Relaxed structures from a DFT study of a Ga dangling bond (backed by three N) near the interface of Al2O3 on Al0.25Ga0.75N(0001)

They can include metastable forms and reference structures, such as a clean host or a free molecule. Learned potentials proposed many of the starting structures, and made any amorphous part.

A reaction's end (Al71FGa56H5N75O79), relaxed in HSE06:
287
Lattice="11.4785 0 0 -0.4415 11.47 0 -0.3357 -0.4538 23.5157" pbc="T T T"
N 3.489 0.888 0.02
N 5.574 3.181 0.05
N 2.527 4.001 0.123
N 10.947 4.798 0.119
N 7.839 5.498 0.075
N 0.799 10.094 0.068
N 0.355 1.685 0.206
N 8.721 2.401 0.159
N 4.708 6.293 0.209
N 6.918 8.597 0.191
N 6.533 0.166 0.324
N 1.732 7.084 0.284
N 10.037 7.847 0.329
N 3.944 9.332 0.258
N 9.112 10.925 0.331
Al 5.171 1.461 0.731
Ga 2.182 2.182 0.725
Ga 7.345 3.721 0.69
Ga 10.473 3.009 0.753
Ga 4.317 4.467 0.768
Ga 1.219 5.257 0.804
Ga 9.568 6.003 0.808
Ga 6.535 6.767 0.781
Al 3.484 7.576 0.849
Ga 2.564 10.627 0.76
Ga 10.953 11.342 0.808
Al 8.28 0.721 0.884
Ga 0.352 8.355 0.852
Ga 8.663 9.097 0.9
Al 5.662 9.839 0.864
N 5.167 1.395 2.677
N 2.15 2.171 2.702
N 10.512 2.972 2.708
N 7.393 3.728 2.692
N 4.311 4.492 2.729
N 6.518 6.801 2.738
N 3.394 7.563 2.737
N 2.548 10.671 2.723
N 8.237 0.684 2.764
N 1.236 5.304 2.758
N 9.608 6.016 2.764
N 0.389 8.309 2.794
N 8.72 9.092 2.818
N 5.656 9.893 2.751
N 10.944 11.373 2.752
Al 6.498 0.185 3.339
Al 3.439 0.933 3.337
Ga 5.633 3.195 3.318
Ga 2.545 3.977 3.343
Ga 3.864 9.368 3.347
Ga 0.363 1.699 3.351
Ga 8.731 2.478 3.352
Ga 10.946 4.75 3.377
Ga 7.827 5.505 3.354
Ga 4.749 6.285 3.35
Al 1.678 7.046 3.372
Ga 10.065 7.808 3.38
Ga 6.948 8.581 3.404
Ga 0.805 10.117 3.395
Ga 9.159 10.891 3.392
N 6.521 0.18 5.243
N 3.405 0.899 5.256
N 0.314 1.722 5.31
N 8.782 2.477 5.316
N 5.641 3.213 5.279
N 2.542 3.976 5.297
N 10.927 4.709 5.337
N 7.809 5.547 5.309
N 4.793 6.314 5.309
N 1.662 7.036 5.272
N 10.034 7.839 5.332
N 3.839 9.388 5.3
N 0.824 10.128 5.341
N 9.171 10.84 5.348
N 6.985 8.564 5.357
Ga 8.284 0.681 5.922
Ga 5.175 1.429 5.901
Ga 2.097 2.193 5.943
Al 10.508 2.96 5.938
Ga 7.411 3.737 5.907
Ga 4.318 4.506 5.887
Ga 1.222 5.254 5.946
Ga 9.604 6.026 5.916
Al 6.528 6.807 5.906
Ga 3.427 7.581 5.908
Ga 0.346 8.328 5.932
Al 8.733 9.084 5.925
Ga 5.63 9.87 5.912
Al 2.549 10.633 5.92
Ga 11.391 -0.08 5.956
N 10.508 2.909 7.848
N 4.271 4.493 7.83
N 6.533 6.808 7.795
N 8.753 9.095 7.822
N 2.566 10.61 7.82
N -0.053 -0.05 7.916
N 8.288 0.708 7.89
N 5.165 1.442 7.859
N 2.062 2.227 7.923
N 7.435 3.707 7.859
N 1.255 5.227 7.922
N 9.62 6.011 7.858
N 3.433 7.62 7.86
N 0.35 8.317 7.882
N 5.586 9.879 7.865
Al 8.756 2.466 8.43
Ga 5.629 3.236 8.436
Ga 4.757 6.298 8.409
Ga 6.961 8.618 8.435
Ga 6.503 0.19 8.505
Ga 3.397 0.92 8.511
Al 0.333 1.691 8.539
Al 2.574 3.97 8.477
Ga 10.912 4.723 8.5
Ga 7.843 5.526 8.461
Ga 1.68 7.054 8.502
Ga 10.061 7.791 8.499
Al 3.851 9.375 8.458
Ga 0.812 10.095 8.534
Ga 9.205 10.877 8.482
N 8.79 2.503 10.307
N 4.767 6.276 10.328
N 3.841 9.408 10.346
N 5.61 3.267 10.373
N 2.655 3.979 10.389
N 7.813 5.541 10.412
N 10.065 7.758 10.445
N 6.937 8.7 10.37
N 9.224 10.873 10.434
N 6.486 0.206 10.498
N 3.375 0.888 10.483
N 0.305 1.683 10.494
N 10.882 4.707 10.471
N 1.692 7.029 10.473
N 0.85 10.045 10.501
Ga 8.321 0.719 10.944
Ga 7.408 3.724 10.914
Ga 1.24 5.204 10.891
Ga 5.126 1.517 11.036
Al 10.469 2.946 11.038
Al 4.387 4.559 10.983
Ga 6.5 6.865 10.95
Ga 3.492 7.591 10.973
Ga 8.749 9.097 10.996
Al 5.577 9.892 10.985
Ga 2.089 2.23 11.069
Ga 0.341 8.254 11.145
Al 2.553 10.596 11.117
Ga -0.052 -0.184 11.187
Ga 9.54 6.013 11.173
H 8.639 0.94 12.472
O 7.352 3.343 12.742
O 4.748 4.742 12.746
O 1.167 4.998 12.722
O 6.585 7.342 12.712
O 5.185 9.831 12.689
O 3.844 7.424 12.777
O 9.09 8.926 12.812
O 4.743 2.017 12.85
O 10.419 3.006 12.863
O 2.561 10.796 12.915
O 1.884 2.435 12.991
O 8.995 6.104 13.008
O 0.246 7.875 13.046
O -0.255 10.731 12.994
H 8.221 -0.029 13.219
Al 5.702 3.374 13.627
Al 8.143 7.637 13.55
Al 0.523 3.571 13.671
Al 5.284 8.256 13.692
F 7.251 10.785 13.67
Al 8.784 2.876 13.759
Al 3.98 5.991 13.81
Al 0.845 6.376 13.789
Al 4.132 10.71 13.847
Al 3.33 2.154 13.991
Al 10.576 9.184 13.954
Al 1.127 11.158 14.197
O -0.36 5.37 14.604
O 8.742 1.333 14.668
O 2.403 6.15 14.67
O 5.506 0.398 14.826
O 4.153 3.533 14.846
Al 9.336 5.721 14.805
O 6.947 8.511 14.754
O 5.093 6.746 14.915
O 4.235 9.285 14.883
O 3.08 0.689 15.004
O 9.595 7.605 14.986
O 0.442 0.803 15.083
O 6.703 2.9 15.077
O 9.037 3.974 15.061
O 0.75 9.646 15.127
O 9.501 10.19 15.133
Al 10.183 0.441 15.31
Al 7.047 1.047 15.42
O 0.838 3.354 15.405
O 7.521 5.844 15.543
Al 7.986 9.551 15.79
Al 6.502 7.224 16.009
Al 7.506 4.13 16.184
Al -0.123 4.744 16.334
Al 4.511 0.75 16.362
Al 2.354 6.339 16.437
O 7.286 11.017 16.417
Al 0.559 1.935 16.573
Al 4.357 3.856 16.593
Al 4.024 9.02 16.574
O 2.506 8.093 16.744
O 10.335 1.265 16.831
O 9.747 5.708 16.825
Al 0.987 9.11 16.779
O 0.746 6.124 16.9
Al 9.629 7.491 16.91
O 6.154 1.327 17.027
O 7.98 8.197 16.967
O 3.818 2.264 17.14
O 5.935 4.406 17.235
O 5.302 7.929 17.227
O 3.277 5.108 17.302
O 10.809 8.775 17.31
O 3.949 10.655 17.306
O -0.206 3.414 17.56
O 8.499 3.708 17.669
Al 7.168 0.293 17.933
O 1.519 1.337 18.017
Al 9.614 2.39 17.968
O 1.564 9.808 18.367
Al 9.079 5.254 18.56
O 8.484 1.114 18.664
Al 3.257 2.234 18.816
O 9.717 7.122 18.872
Al 5.064 7.582 18.952
Al 10.278 9.214 18.981
Al 1.522 -0.084 19.111
Al 5.887 4.544 19.055
O 5.903 10.709 19.089
O 2.103 3.595 19.228
O 8.685 10.026 19.231
Al 4.085 10.571 19.219
O -0.632 10.928 19.195
Al 0.274 3.37 19.344
Al 2.925 5.221 19.252
O 4.649 5.919 19.313
O 3.74 8.732 19.266
O 1.685 6.566 19.369
O 3.399 0.526 19.48
O 10.552 2.071 19.498
O 4.782 3.195 19.537
O 10.638 4.848 19.502
Al 1.941 8.368 19.53
Al 9.844 0.396 19.571
O 7.524 5.119 19.579
Al -0.188 6.577 19.693
Al 7.107 9.608 19.727
O 6.488 8.019 19.814
O 0.116 8.431 19.961
O 1.583 -0.345 21.026
O 6.706 2.004 21.233
O 0.541 3.535 21.226
O 3.041 5.04 21.181
O 3.981 10.529 21.196
O 9.284 0.53 21.298
O 2.044 8.59 21.349
O 3.4 2.203 21.435
Al 5.217 2.857 21.42
O 5.786 4.679 21.431
O 8.926 3.769 21.483
Al 7.582 5.045 21.517
O 10.807 6.29 21.46
O 7.228 9.676 21.5
Al 3.182 0.375 21.551
O 8.008 6.843 21.612
O 4.816 7.559 21.604
O 10.017 9.197 21.63
Al 0.47 9.519 21.631
Al 10.584 4.469 21.715
Al 8.324 2.04 21.777
Al 2.235 3.557 21.752
Al 6.617 7.994 21.759
Al 4.463 5.813 21.856
Al 3.664 8.923 21.906
Al 9.62 7.46 22.017
Al 8.74 10.395 22.025
H 0.012 1.21 22.703
H 6.226 -0.308 22.816
H 1.367 6.654 22.781

A reaction's end (Al71FGa56H5N75O79), relaxed in HSE06:
287
Lattice="11.4785 0 0 -0.4415 11.47 0 -0.3357 -0.4538 23.5157" pbc="T T T"
N 3.489 0.888 0.022
N 5.573 3.181 0.051
N 2.526 4.001 0.122
N 10.946 4.795 0.12
N 7.839 5.496 0.076
N 0.798 10.093 0.07
N 0.353 1.685 0.207
N 8.72 2.399 0.158
N 4.706 6.292 0.212
N 6.917 8.595 0.192
N 6.531 0.166 0.325
N 1.73 7.084 0.286
N 10.036 7.845 0.33
N 3.943 9.33 0.26
N 9.111 10.924 0.332
Al 5.17 1.462 0.731
Ga 2.18 2.182 0.724
Ga 7.344 3.72 0.688
Ga 10.471 3.008 0.754
Ga 4.316 4.466 0.769
Ga 1.217 5.256 0.804
Ga 9.567 6.002 0.809
Ga 6.534 6.766 0.783
Ga 2.562 10.627 0.76
Ga 10.952 11.343 0.81
Al 8.279 0.721 0.884
Al 3.482 7.575 0.85
Ga 0.35 8.356 0.855
Ga 8.662 9.096 0.9
Al 5.66 9.838 0.864
N 5.164 1.399 2.678
N 2.145 2.176 2.702
N 10.508 2.976 2.71
N 7.391 3.732 2.692
N 4.307 4.497 2.73
N 6.515 6.806 2.739
N 3.391 7.567 2.737
N 2.543 10.675 2.723
N 8.235 0.689 2.765
N 1.232 5.309 2.759
N 9.605 6.021 2.766
N 0.386 8.315 2.797
N 8.718 9.098 2.818
N 5.653 9.898 2.752
N 10.941 11.378 2.755
Al 6.496 0.191 3.34
Al 3.434 0.939 3.334
Ga 5.63 3.201 3.316
Ga 2.541 3.983 3.343
Ga 3.86 9.373 3.344
Ga 0.358 1.705 3.354
Ga 8.727 2.483 3.354
Ga 10.943 4.754 3.378
Ga 7.825 5.511 3.354
Ga 4.745 6.29 3.35
Al 1.674 7.051 3.373
Ga 10.062 7.814 3.381
Ga 6.947 8.586 3.403
Ga 0.802 10.124 3.398
Ga 9.156 10.897 3.394
N 6.516 0.192 5.246
N 3.397 0.909 5.253
N 0.306 1.731 5.314
N 8.776 2.487 5.318
N 5.636 3.227 5.276
N 2.537 3.986 5.297
N 10.922 4.718 5.339
N 7.806 5.558 5.309
N 4.788 6.326 5.309
N 1.659 7.046 5.272
N 10.029 7.852 5.334
N 3.833 9.398 5.296
N 0.819 10.139 5.346
N 6.985 8.575 5.356
N 9.165 10.853 5.352
Ga 8.28 0.694 5.928
Ga 5.165 1.444 5.893
Ga 2.089 2.203 5.943
Al 10.501 2.971 5.942
Ga 7.405 3.749 5.907
Ga 4.312 4.518 5.887
Ga 1.217 5.265 5.946
Ga 9.6 6.039 5.916
Al 6.524 6.819 5.903
Ga 3.423 7.593 5.912
Ga 0.343 8.337 5.933
Al 8.73 9.098 5.931
Ga 5.625 9.877 5.904
Al 2.547 10.644 5.92
Ga 11.383 -0.069 5.963
N 5.148 1.466 7.846
N 4.263 4.511 7.829
N 6.528 6.828 7.789
N 8.752 9.12 7.833
N 2.567 10.624 7.82
N -0.064 -0.038 7.929
N 8.278 0.728 7.905
N 2.049 2.241 7.921
N 10.497 2.924 7.854
N 7.427 3.727 7.857
N 1.248 5.242 7.921
N 9.618 6.032 7.857
N 3.428 7.637 7.866
N 0.348 8.329 7.881
N 5.579 9.887 7.853
Al 8.743 2.495 8.438
Ga 5.621 3.255 8.438
Ga 4.755 6.314 8.409
Ga 6.958 8.633 8.432
Ga 6.473 0.203 8.473
Ga 3.386 0.939 8.511
Al 0.324 1.706 8.548
Al 2.564 3.984 8.474
Ga 10.907 4.739 8.5
Ga 7.839 5.548 8.454
Ga 1.677 7.067 8.507
Ga 10.06 7.811 8.504
Al 3.851 9.392 8.464
Ga 0.814 10.106 8.527
Ga 9.195 10.9 8.502
N 8.762 2.531 10.326
N 4.77 6.297 10.328
N 6.44 0.219 10.445
N 5.596 3.293 10.372
N 2.64 3.994 10.381
N 7.816 5.577 10.392
N 6.942 8.721 10.365
N 3.858 9.431 10.362
N 3.362 0.911 10.48
N 0.291 1.695 10.502
N 10.873 4.722 10.467
N 1.695 7.044 10.482
N 10.066 7.793 10.451
N 0.863 10.055 10.484
N 9.196 10.925 10.492
Ga 8.245 0.75 10.852
Ga 7.382 3.782 10.939
Ga 1.23 5.215 10.894
Ga 5.111 1.544 11.037
Al 4.363 4.582 10.978
Ga 6.506 6.886 10.952
Ga 3.497 7.613 10.97
Ga 8.743 9.119 11.012
Al 5.595 9.915 10.981
Ga 2.075 2.249 11.076
Al 10.449 2.964 11.054
Al 2.562 10.618 11.115
Ga -0.028 -0.182 11.193
Ga 9.541 6.035 11.163
Ga 0.347 8.273 11.158
F 7.941 1.227 12.622
O 4.66 4.782 12.741
O 1.145 4.983 12.718
O 6.628 7.359 12.714
O 5.376 9.908 12.725
O 4.73 2.051 12.846
O 7.279 3.626 12.775
O 3.89 7.509 12.769
O 9.088 8.987 12.832
O 10.361 2.995 12.864
O 2.645 10.802 12.91
O 1.86 2.431 12.99
O 9.034 6.144 12.99
O -0.1 10.613 12.959
H 9.806 0.274 13.059
H 10.289 0.838 13.056
O 0.242 7.85 13.05
Al 5.661 3.439 13.62
Al 8.186 7.659 13.559
Al 8.61 2.777 13.744
Al 0.463 3.568 13.677
Al 5.354 8.288 13.692
Al 3.976 6.067 13.792
Al 0.828 6.353 13.791
Al 4.207 10.72 13.826
Al 3.313 2.171 13.987
Al 10.617 9.175 13.963
Al 1.171 11.138 14.207
O -0.367 5.318 14.592
O 2.404 6.18 14.65
O 5.532 0.395 14.832
Al 9.325 5.673 14.766
O 6.99 8.55 14.754
O 8.704 1.324 14.863
O 4.15 3.537 14.85
O 5.117 6.775 14.9
O 4.272 9.298 14.864
O 3.08 0.708 15.013
O 6.697 2.885 15.038
O 9.004 3.936 15.009
O 9.621 7.586 14.986
O 0.439 0.78 15.059
O 0.771 9.636 15.148
O 9.49 10.186 15.126
Al 10.176 0.435 15.338
O 0.842 3.332 15.405
Al 7.032 1.067 15.471
O 7.529 5.838 15.524
Al 8.021 9.524 15.857
Al 6.526 7.223 16.004
Al 7.519 4.113 16.155
Al -0.12 4.722 16.332
Al 4.502 0.745 16.36
Al 2.356 6.342 16.423
O 7.232 10.951 16.441
Al 0.584 1.908 16.57
Al 4.351 3.854 16.59
Al 4.045 9.02 16.553
O 2.53 8.089 16.741
O 9.751 5.663 16.815
Al 1.002 9.093 16.793
O 10.4 1.199 16.886
O 0.737 6.134 16.855
Al 9.662 7.445 16.904
O 8.003 8.142 16.977
O 6.144 1.324 17.053
O 3.816 2.262 17.139
O 5.94 4.394 17.216
O 5.32 7.933 17.22
O 3.268 5.107 17.291
O 10.815 8.76 17.309
O 3.948 10.647 17.303
O -0.198 3.395 17.559
O 8.502 3.676 17.653
Al 7.156 0.269 17.945
O 1.54 1.323 18.026
Al 9.625 2.361 17.954
O 1.57 9.792 18.38
O 8.487 1.09 18.649
Al 9.083 5.22 18.55
Al 3.254 2.221 18.815
O 9.731 7.093 18.857
Al 5.069 7.574 18.942
Al 5.891 4.532 19.035
Al 10.282 9.198 18.979
Al 1.526 -0.098 19.121
O 5.896 10.694 19.107
O 2.104 3.587 19.227
Al 2.929 5.212 19.247
O 8.686 10.004 19.22
Al 4.081 10.555 19.221
O -0.627 10.909 19.208
Al 0.274 3.353 19.345
O 4.654 5.909 19.297
O 3.742 8.716 19.274
O 1.681 6.551 19.357
O 3.407 0.515 19.487
O 10.548 2.059 19.502
O 4.784 3.191 19.532
O 10.641 4.829 19.504
Al 1.943 8.352 19.538
Al 9.847 0.382 19.564
O 7.528 5.099 19.57
Al -0.189 6.56 19.696
Al 7.109 9.594 19.731
O 6.488 8.006 19.815
O 0.114 8.414 19.965
O 1.588 -0.354 21.031
O 6.705 1.999 21.232
O 0.542 3.523 21.228
O 3.043 5.037 21.178
O 3.979 10.518 21.202
O 9.279 0.519 21.292
O 3.403 2.199 21.434
Al 5.218 2.855 21.414
O 5.787 4.675 21.434
O 2.041 8.576 21.355
O 8.925 3.761 21.484
Al 7.582 5.037 21.512
O 10.804 6.278 21.461
O 7.233 9.663 21.501
Al 3.186 0.37 21.552
O 8.009 6.834 21.609
O 4.817 7.55 21.608
O 10.018 9.189 21.632
Al 0.469 9.512 21.633
Al 10.583 4.457 21.714
Al 8.324 2.032 21.774
Al 2.236 3.553 21.75
Al 6.616 7.984 21.76
Al 4.464 5.806 21.86
Al 3.664 8.913 21.908
Al 9.619 7.452 22.018
Al 8.742 10.388 22.027
H 0.01 1.21 22.703
H 6.223 -0.308 22.816
H 1.365 6.656 22.783
